Relaxed crystal structures

Th2Pd2Bi (P4/mbm), relaxed in r2SCAN:
{"group": "P4/mbm", "cell": {"a": 7.843, "c": 4.011}, "sites": [["Th", "4g", 0.1734, 0.6734, 0], ["Pd", "4h", 0.3747, 0.8747, 0.5], ["Bi", "2b", 0, 0, 0.5]]}

NdTh2Pd2Si4 (C2/m), relaxed in r2SCAN:
{"group": "C2/m", "cell": {"a": 11.024, "b": 4.22, "c": 8.311, "beta": 100.98}, "sites": [["Nd", "2a", 0, 0, 0], ["Th", "4i", 0.3366, 0, 0.3318], ["Pd", "4i", 0.3863, 0, 0.7179], ["Si", "4i", 0.0563, 0, 0.3908], ["Si", "4i", 0.279, 0, 0.9442]]}

Th2Pd2Sb (P4/mbm), relaxed in r2SCAN:
{"group": "P4/mbm", "cell": {"a": 7.722, "c": 4.02}, "sites": [["Th", "4g", 0.1762, 0.6762, 0], ["Pd", "4h", 0.3735, 0.8735, 0.5], ["Sb", "2b", 0, 0, 0.5]]}

ThPdAl (P-62m), relaxed in LDA:
{"group": "P-62m", "cell": {"a": 7.093, "c": 4.189}, "sites": [["Th", "3f", 0.4227, 0, 0], ["Pd", "1a", 0, 0, 0], ["Pd", "2d", "1/3", "2/3", 0.5], ["Al", "3g", 0.7683, 0, 0.5]]}
